Relaxed structures: Fm-3m LaN(100) on Cmc21 BaZnF4(110)

6 cells of LaN(100) on 2 of BaZnF4(110), with [011] along [1-10]; the film is strained by +2.7% and −0.2% in the plane and −0.5% along its normal. The learned potential PET-MAD placed the film on the substrate, for up to three pairs of terminations. DFT then relaxed up to 6 Å on each side of the interface, with the rest of the substrate held and the rest of the film rigid, and the same atoms of each slab alone.

The interface (20 Ba, 80 F, 54 La, 54 N and 20 Zn atoms), relaxed in r2SCAN+rVV10:
228
Lattice="0 7.4665 0 -11.5294 0 0 0 0 56" pbc="T T F"
F -8.756 2.723 6.545
F -2.992 2.723 6.545
Zn -8.714 1.023 7.266
Zn -2.949 1.023 7.266
F -10.012 7.115 7.425
F -4.247 7.115 7.425
F -7.285 7.26 7.375
F -1.521 7.26 7.375
Ba -8.542 4.802 8.13
Ba -2.778 4.802 8.13
F -6.173 3.62 8.638
F -0.409 3.62 8.638
F -8.876 1.682 9.162
F -3.112 1.682 9.162
Ba -5.768 0.742 9.35
Ba -0.003 0.742 9.35
F -10.16 5.626 10.009
F -4.395 5.626 10.009
F -7.146 6.074 9.986
F -1.381 6.074 9.986
Zn -5.975 4.506 10.433
Zn -0.21 4.506 10.433
F -7.898 3.753 10.754
F -2.133 3.753 10.754
F -10.711 2.929 11.005
F -4.947 2.929 11.005
Zn -8.854 2.103 11.228
Zn -3.089 2.103 11.228
F -7.285 0.969 11.499
F -1.521 0.969 11.499
F -10.053 0.549 11.6
F -4.288 0.549 11.6
Ba -8.667 5.901 12.242
Ba -2.902 5.901 12.242
F -6.011 4.965 12.542
F -0.246 4.965 12.542
F -8.893 2.837 13.167
F -3.128 2.837 13.167
Ba -5.775 1.911 13.44
Ba -0.01 1.911 13.44
F -7.172 7.247 14.066
F -1.407 7.247 14.066
F -10.175 6.859 14.18
F -4.411 6.859 14.18
Zn -5.973 5.725 14.514
Zn -0.208 5.725 14.514
F -7.834 4.879 14.763
F -2.069 4.879 14.763
F -10.716 4.112 14.988
F -4.951 4.112 14.988
Zn -8.855 3.266 15.237
Zn -3.091 3.266 15.237
F -7.293 2.132 15.57
F -1.528 2.132 15.57
F -10.054 1.744 15.684
F -4.289 1.744 15.684
Ba -8.657 7.08 16.311
Ba -2.893 7.08 16.311
F -6.011 6.153 16.583
F -0.246 6.153 16.583
F -8.893 4.026 17.209
F -3.128 4.026 17.209
Ba -5.775 3.099 17.481
Ba -0.01 3.099 17.481
F -7.172 0.969 18.108
F -1.407 0.969 18.108
F -10.175 0.581 18.222
F -4.411 0.581 18.222
Zn -5.973 6.913 18.555
Zn -0.208 6.913 18.555
F -7.834 6.067 18.804
F -2.069 6.067 18.804
F -10.716 5.3 19.03
F -4.951 5.3 19.03
Zn -8.855 4.454 19.279
Zn -3.091 4.454 19.279
F -7.293 3.32 19.612
F -1.528 3.32 19.612
F -10.054 2.932 19.726
F -4.289 2.932 19.726
Ba -8.657 0.802 20.353
Ba -2.893 0.802 20.353
F -6.011 7.342 20.625
F -0.246 7.342 20.625
F -8.893 5.214 21.251
F -3.128 5.214 21.251
Ba -5.876 4.348 21.51
Ba -11.432 4.28 21.553
F -1.365 2.14 22.086
F -4.491 1.798 22.203
F -7.198 2.169 22.316
F -10.142 1.778 22.422
Zn -6.011 0.643 22.502
Zn -0.2 0.656 22.636
F -7.78 7.217 22.727
F -2.038 7.245 22.828
F -4.928 6.616 23.103
F -10.666 6.584 23.238
Zn -3.091 5.646 23.263
F -1.553 4.421 23.536
F -4.39 4.177 23.649
Zn -8.774 5.726 23.554
F -7.249 4.504 23.714
F -9.995 4.234 23.927
Ba -2.973 2.12 24.266
F -0.603 1.171 24.739
Ba -8.695 1.941 24.733
F -5.621 0.953 25.182
F -2.993 6.062 25.236
F -8.194 6.651 25.244
Ba -5.673 5.524 25.514
Ba -0.333 5.493 25.513
F -1.631 3.366 26.221
F -10.533 3.085 26.327
F -7.035 3.262 26.322
F -10.58 0.163 26.414
F -4.304 3.442 26.39
F -3.084 1.032 26.627
Zn -0.533 1.669 26.737
Zn -5.09 1.671 26.884
La -2.755 3.524 28.45
N -0.864 1.651 28.68
La -6.821 3.535 28.743
La -2.9 7.118 28.652
N -5.087 1.634 28.781
La -10.399 3.507 28.75
N -1.137 5.376 28.752
N -4.94 5.54 28.806
La -10.426 7.238 28.794
La -6.809 7.197 28.845
N -8.735 1.687 28.998
N -8.712 5.371 29.003
La -4.766 1.64 31.247
La -0.966 1.625 31.237
N -2.88 3.479 31.185
N -6.739 7.25 31.244
N -2.901 7.285 31.178
N -10.618 3.526 31.299
N -6.71 3.53 31.301
La -4.771 5.323 31.254
La -0.96 5.329 31.26
N -10.615 7.261 31.307
La -8.64 1.637 31.379
La -8.644 5.343 31.397
N -8.653 1.631 33.937
N -4.81 1.631 33.937
N -0.967 1.631 33.937
La -10.575 3.498 33.937
La -6.731 3.498 33.937
La -2.888 3.498 33.937
N -8.653 5.365 33.937
N -4.81 5.365 33.937
N -0.967 5.365 33.937
La -10.575 7.231 33.937
La -6.731 7.231 33.937
La -2.888 7.231 33.937
La -8.653 1.631 36.568
La -4.81 1.631 36.568
La -0.967 1.631 36.568
N -10.575 3.498 36.568
N -6.731 3.498 36.568
N -2.888 3.498 36.568
La -8.653 5.365 36.568
La -4.81 5.365 36.568
La -0.967 5.365 36.568
N -10.575 7.231 36.568
N -6.731 7.231 36.568
N -2.888 7.231 36.568
N -8.653 1.631 39.198
N -4.81 1.631 39.198
N -0.967 1.631 39.198
La -10.575 3.498 39.198
La -6.731 3.498 39.198
La -2.888 3.498 39.198
N -8.653 5.365 39.198
N -4.81 5.365 39.198
N -0.967 5.365 39.198
La -10.575 7.231 39.198
La -6.731 7.231 39.198
La -2.888 7.231 39.198
La -8.653 1.631 41.829
La -4.81 1.631 41.829
La -0.967 1.631 41.829
N -10.575 3.498 41.829
N -6.731 3.498 41.829
N -2.888 3.498 41.829
La -8.653 5.365 41.829
La -4.81 5.365 41.829
La -0.967 5.365 41.829
N -10.575 7.231 41.829
N -6.731 7.231 41.829
N -2.888 7.231 41.829
N -8.653 1.631 44.459
N -4.81 1.631 44.459
N -0.967 1.631 44.459
La -10.575 3.498 44.459
La -6.731 3.498 44.459
La -2.888 3.498 44.459
N -8.653 5.365 44.459
N -4.81 5.365 44.459
N -0.967 5.365 44.459
La -10.575 7.231 44.459
La -6.731 7.231 44.459
La -2.888 7.231 44.459
La -8.65 1.632 47.035
La -4.807 1.632 47.035
La -0.964 1.632 47.035
La -8.65 5.366 47.035
La -4.807 5.366 47.035
La -0.964 5.366 47.035
N -10.582 3.501 47.116
N -6.738 3.501 47.116
N -2.895 3.501 47.116
N -10.582 7.234 47.116
N -6.738 7.234 47.116
N -2.895 7.234 47.116
N -8.664 1.617 49.449
N -4.821 1.617 49.449
N -0.978 1.617 49.449
N -8.664 5.35 49.449
N -4.821 5.35 49.449
N -0.978 5.35 49.449
La -10.573 3.501 49.534
La -6.73 3.501 49.534
La -2.887 3.501 49.534
La -10.573 7.234 49.534
La -6.73 7.234 49.534
La -2.887 7.234 49.534

The strained slab of Fm-3m LaN(100) alone (54 La and 54 N atoms), relaxed in r2SCAN+rVV10:
108
Lattice="0 7.4665 0 -11.5294 0 0 0 0 34.56" pbc="T T F"
La -10.511 3.509 6.839
La -6.668 3.514 6.839
La -2.825 3.512 6.839
La -10.511 7.243 6.839
La -6.668 7.248 6.839
La -2.824 7.246 6.839
N -8.902 1.64 6.983
N -5.059 1.644 6.983
N -1.216 1.644 6.983
N -8.902 5.373 6.983
N -5.059 5.377 6.983
N -1.216 5.377 6.983
N -10.578 3.513 9.296
N -6.735 3.515 9.296
N -2.892 3.515 9.296
N -10.579 7.246 9.296
N -6.735 7.248 9.296
N -2.892 7.248 9.296
La -8.649 1.643 9.374
La -4.805 1.644 9.374
La -0.962 1.643 9.374
La -8.648 5.376 9.374
La -4.805 5.378 9.374
La -0.962 5.377 9.374
N -8.674 1.644 12.02
N -4.831 1.644 12.02
N -0.988 1.644 12.02
La -10.595 3.511 12.02
La -6.752 3.511 12.02
La -2.909 3.511 12.02
N -8.674 5.378 12.02
N -4.831 5.378 12.02
N -0.988 5.378 12.02
La -10.595 7.244 12.02
La -6.752 7.244 12.02
La -2.909 7.244 12.02
La -8.674 1.644 14.651
La -4.831 1.644 14.651
La -0.988 1.644 14.651
N -10.595 3.511 14.651
N -6.752 3.511 14.651
N -2.909 3.511 14.651
La -8.674 5.378 14.651
La -4.831 5.378 14.651
La -0.988 5.378 14.651
N -10.595 7.244 14.651
N -6.752 7.244 14.651
N -2.909 7.244 14.651
N -8.674 1.644 17.281
N -4.831 1.644 17.281
N -0.988 1.644 17.281
La -10.595 3.511 17.281
La -6.752 3.511 17.281
La -2.909 3.511 17.281
N -8.674 5.378 17.281
N -4.831 5.378 17.281
N -0.988 5.378 17.281
La -10.595 7.244 17.281
La -6.752 7.244 17.281
La -2.909 7.244 17.281
La -8.674 1.644 19.912
La -4.831 1.644 19.912
La -0.988 1.644 19.912
N -10.595 3.511 19.912
N -6.752 3.511 19.912
N -2.909 3.511 19.912
La -8.674 5.378 19.912
La -4.831 5.378 19.912
La -0.988 5.378 19.912
N -10.595 7.244 19.912
N -6.752 7.244 19.912
N -2.909 7.244 19.912
N -8.674 1.644 22.542
N -4.831 1.644 22.542
N -0.988 1.644 22.542
La -10.595 3.511 22.542
La -6.752 3.511 22.542
La -2.909 3.511 22.542
N -8.674 5.378 22.542
N -4.831 5.378 22.542
N -0.988 5.378 22.542
La -10.595 7.244 22.542
La -6.752 7.244 22.542
La -2.909 7.244 22.542
La -8.671 1.645 25.118
La -4.828 1.645 25.118
La -0.985 1.645 25.118
La -8.671 5.378 25.118
La -4.828 5.378 25.118
La -0.985 5.378 25.118
N -10.602 3.514 25.199
N -6.759 3.514 25.199
N -2.916 3.514 25.199
N -10.602 7.247 25.199
N -6.759 7.247 25.199
N -2.916 7.247 25.199
N -8.685 1.629 27.532
N -4.841 1.629 27.532
N -0.998 1.629 27.532
N -8.685 5.363 27.532
N -4.841 5.363 27.532
N -0.998 5.363 27.532
La -10.594 3.514 27.617
La -6.751 3.514 27.617
La -2.908 3.514 27.617
La -10.594 7.247 27.617
La -6.751 7.247 27.617
La -2.908 7.247 27.617

The interface (20 Ba, 80 F, 54 La, 54 N and 20 Zn atoms), relaxed in r2SCAN+rVV10:
228
Lattice="0 7.4665 0 -11.5294 0 0 0 0 56" pbc="T T F"
F -8.895 0.116 6.832
F -3.13 0.116 6.832
Ba -11.444 6.824 7.083
Ba -5.679 6.824 7.083
F -7.133 4.8 7.495
F -1.368 4.8 7.495
F -10.255 4.52 7.606
F -4.491 4.52 7.606
Zn -5.959 3.393 8.149
Zn -0.194 3.393 8.149
F -10.726 1.719 8.276
F -4.962 1.719 8.276
F -7.652 2.395 8.38
F -1.887 2.395 8.38
Zn -8.811 0.856 8.659
Zn -3.047 0.856 8.659
F -7.247 7.144 9.096
F -1.483 7.144 9.096
F -10.06 6.858 9.269
F -4.296 6.858 9.269
Ba -8.661 4.675 9.728
Ba -2.896 4.675 9.728
F -5.937 3.765 10.121
F -0.172 3.765 10.121
F -8.945 1.666 10.68
F -3.18 1.666 10.68
Ba -5.782 0.733 10.998
Ba -0.017 0.733 10.998
F -7.165 6.037 11.607
F -1.4 6.037 11.607
F -10.153 5.623 11.724
F -4.388 5.623 11.724
Zn -5.973 4.536 12.07
Zn -0.208 4.536 12.07
F -7.834 3.69 12.318
F -2.069 3.69 12.318
F -10.716 2.923 12.544
F -4.951 2.923 12.544
Zn -8.855 2.077 12.793
Zn -3.091 2.077 12.793
F -7.293 0.943 13.126
F -1.528 0.943 13.126
F -10.054 0.555 13.24
F -4.289 0.555 13.24
Ba -8.657 5.891 13.867
Ba -2.893 5.891 13.867
F -6.011 4.965 14.139
F -0.246 4.965 14.139
F -8.893 2.837 14.765
F -3.128 2.837 14.765
Ba -5.775 1.911 15.037
Ba -0.01 1.911 15.037
F -7.172 7.247 15.664
F -1.407 7.247 15.664
F -10.175 6.859 15.778
F -4.411 6.859 15.778
Zn -5.973 5.725 16.111
Zn -0.208 5.725 16.111
F -7.834 4.879 16.36
F -2.069 4.879 16.36
F -10.716 4.112 16.586
F -4.951 4.112 16.586
Zn -8.855 3.266 16.834
Zn -3.091 3.266 16.834
F -7.293 2.132 17.168
F -1.528 2.132 17.168
F -10.054 1.744 17.282
F -4.289 1.744 17.282
Ba -8.657 7.08 17.908
Ba -2.893 7.08 17.908
F -6.011 6.153 18.181
F -0.246 6.153 18.181
F -8.893 4.026 18.806
F -3.128 4.026 18.806
Ba -5.775 3.099 19.079
Ba -0.01 3.099 19.079
F -7.172 0.969 19.706
F -1.407 0.969 19.706
F -10.175 0.581 19.82
F -4.411 0.581 19.82
Zn -5.973 6.913 20.153
Zn -0.208 6.913 20.153
F -7.834 6.067 20.402
F -2.069 6.067 20.402
F -10.716 5.3 20.627
F -4.951 5.3 20.627
Zn -8.855 4.454 20.876
Zn -3.091 4.454 20.876
F -10.021 2.914 21.237
F -7.236 3.363 21.199
F -1.475 3.439 21.234
F -4.29 2.971 21.384
Ba -8.624 0.745 21.919
Ba -2.983 0.81 21.951
F -0.294 7.197 22.264
F -6.034 7.304 22.27
F -8.78 5.075 22.796
F -3.164 5.222 22.88
Ba -11.363 4.404 23.169
Ba -6.048 4.502 23.252
F -1.324 2.142 23.542
F -10.249 1.896 23.579
F -7.172 2.157 23.635
F -4.449 1.853 23.947
Zn -0.128 0.593 24.089
Zn -6.012 0.657 24.319
F -4.777 6.626 24.639
F -2.013 7.319 24.613
F -10.45 6.662 24.717
F -7.811 7.152 24.712
Zn -3.052 5.674 24.807
F -1.5 4.58 25.308
Ba -8.831 2.179 25.627
Ba -2.583 2.267 25.687
F -7.555 4.519 25.741
F -10.289 4.29 25.797
F -4.117 4.356 25.797
F -11.51 1.468 25.947
Zn -9.038 6.008 26.101
F -6.306 1.364 26.168
N -9.133 6.34 28.028
La -11.38 4.353 28.084
La -11.242 0.539 28.269
La -7.189 0.492 28.329
La -7.154 4.198 28.251
N -8.807 2.463 28.39
N -1.531 2.646 28.407
La -3.552 4.375 28.401
La -3.563 0.557 28.528
N -1.362 6.274 28.485
N -5.115 2.581 28.631
N -5.241 6.296 28.627
N -11.105 0.607 30.771
La -9.228 2.444 30.797
N -11.114 4.368 30.819
N -7.344 4.38 30.832
La -9.23 6.134 30.837
N -7.305 0.549 30.878
N -3.445 0.631 30.867
La -1.522 2.47 30.881
N -3.399 4.359 30.944
La -1.496 6.146 30.925
La -5.401 2.426 30.97
La -5.425 6.129 30.989
La -11.129 0.585 33.541
La -7.285 0.585 33.541
La -3.442 0.585 33.541
N -9.207 2.451 33.541
N -5.364 2.451 33.541
N -1.521 2.451 33.541
La -11.129 4.318 33.541
La -7.285 4.318 33.541
La -3.442 4.318 33.541
N -9.207 6.185 33.541
N -5.364 6.185 33.541
N -1.521 6.185 33.541
N -11.129 0.585 36.171
N -7.285 0.585 36.171
N -3.442 0.585 36.171
La -9.207 2.451 36.171
La -5.364 2.451 36.171
La -1.521 2.451 36.171
N -11.129 4.318 36.171
N -7.285 4.318 36.171
N -3.442 4.318 36.171
La -9.207 6.185 36.171
La -5.364 6.185 36.171
La -1.521 6.185 36.171
La -11.129 0.585 38.802
La -7.285 0.585 38.802
La -3.442 0.585 38.802
N -9.207 2.451 38.802
N -5.364 2.451 38.802
N -1.521 2.451 38.802
La -11.129 4.318 38.802
La -7.285 4.318 38.802
La -3.442 4.318 38.802
N -9.207 6.185 38.802
N -5.364 6.185 38.802
N -1.521 6.185 38.802
N -11.129 0.585 41.432
N -7.285 0.585 41.432
N -3.442 0.585 41.432
La -9.207 2.451 41.432
La -5.364 2.451 41.432
La -1.521 2.451 41.432
N -11.129 4.318 41.432
N -7.285 4.318 41.432
N -3.442 4.318 41.432
La -9.207 6.185 41.432
La -5.364 6.185 41.432
La -1.521 6.185 41.432
La -11.129 0.585 44.063
La -7.285 0.585 44.063
La -3.442 0.585 44.063
N -9.207 2.451 44.063
N -5.364 2.451 44.063
N -1.521 2.451 44.063
La -11.129 4.318 44.063
La -7.285 4.318 44.063
La -3.442 4.318 44.063
N -9.207 6.185 44.063
N -5.364 6.185 44.063
N -1.521 6.185 44.063
La -9.204 2.452 46.639
La -5.361 2.452 46.639
La -1.518 2.452 46.639
La -9.204 6.186 46.639
La -5.361 6.186 46.639
La -1.518 6.186 46.639
N -11.136 0.588 46.719
N -7.292 0.588 46.719
N -3.449 0.588 46.719
N -11.136 4.321 46.719
N -7.292 4.321 46.719
N -3.449 4.321 46.719
La -11.127 0.587 49.137
La -7.284 0.587 49.137
La -3.441 0.587 49.137
N -9.218 2.437 49.052
N -5.375 2.437 49.052
N -1.532 2.437 49.052
La -11.127 4.321 49.137
La -7.284 4.321 49.137
La -3.441 4.321 49.137
N -9.218 6.17 49.052
N -5.375 6.17 49.052
N -1.532 6.17 49.052
